Relaxed crystal structures

Ir3Sn2Bi2 (P-3m1), relaxed in r2SCAN:
{"group": "P-3m1", "cell": {"a": 3.957, "c": 11.602}, "sites": [["Ir", "1a", 0, 0, 0], ["Ir", "2c", 0, 0, 0.2435], ["Sn", "2d", "1/3", "2/3", 0.1231], ["Bi", "2d", "2/3", "1/3", 0.3785]]}

Ir3Pt2Sn4Bi2 (P-3m1), relaxed in r2SCAN:
{"group": "P-3m1", "cell": {"a": 4.011, "c": 17.103}, "sites": [["Ir", "1a", 0, 0, 0], ["Ir", "2c", 0, 0, 0.1624], ["Pt", "2c", 0, 0, 0.328], ["Sn", "2d", "1/3", "2/3", 0.0816], ["Sn", "2d", "2/3", "1/3", 0.2429], ["Bi", "2d", "1/3", "2/3", 0.4207]]}

Ir5Sn4I2 (P-3m1), relaxed in r2SCAN:
{"group": "P-3m1", "cell": {"a": 4.048, "c": 17.67}, "sites": [["Ir", "1a", 0, 0, 0], ["Ir", "2c", 0, 0, 0.1565], ["Ir", "2c", 0, 0, 0.3089], ["Sn", "2d", "1/3", "2/3", 0.079], ["Sn", "2d", "2/3", "1/3", 0.2373], ["I", "2d", "1/3", "2/3", 0.396]]}

Ir3Sn4I2 (P-3m1), relaxed in r2SCAN:
{"group": "P-3m1", "cell": {"a": 3.943, "c": 17.39}, "sites": [["Ir", "1a", 0, 0, 0], ["Ir", "2c", 0, 0, 0.1642], ["Sn", "2d", "1/3", "2/3", 0.0833], ["Sn", "2d", "2/3", "1/3", 0.2463], ["I", "2d", "2/3", "1/3", 0.4026]]}

Ir3Pt2Pb2Sn4 (P-3m1), relaxed in r2SCAN:
{"group": "P-3m1", "cell": {"a": 3.974, "c": 17.32}, "sites": [["Ir", "1a", 0, 0, 0], ["Ir", "2c", 0, 0, 0.1624], ["Pt", "2c", 0, 0, 0.3271], ["Sn", "2d", "1/3", "2/3", 0.0812], ["Sn", "2d", "2/3", "1/3", 0.2444], ["Pb", "2d", "1/3", "2/3", 0.4245]]}

Ir5Sn4Po2 (P-3m1), relaxed in r2SCAN:
{"group": "P-3m1", "cell": {"a": 4.024, "c": 17.08}, "sites": [["Ir", "1a", 0, 0, 0], ["Ir", "2c", 0, 0, 0.1625], ["Ir", "2c", 0, 0, 0.3247], ["Sn", "2d", "1/3", "2/3", 0.0813], ["Sn", "2d", "2/3", "1/3", 0.2429], ["Po", "2d", "1/3", "2/3", 0.4116]]}

Rh2Ir5Sn6Po2 (P-3m1), relaxed in r2SCAN:
{"group": "P-3m1", "cell": {"a": 3.994, "c": 22.776}, "sites": [["Ir", "1a", 0, 0, 0], ["Ir", "2c", 0, 0, 0.1236], ["Ir", "2c", 0, 0, 0.2462], ["Rh", "2c", 0, 0, 0.3703], ["Sn", "2d", "1/3", "2/3", 0.0616], ["Sn", "2d", "2/3", "1/3", 0.1851], ["Sn", "2d", "1/3", "2/3", 0.3074], ["Po", "2d", "2/3", "1/3", 0.4354]]}
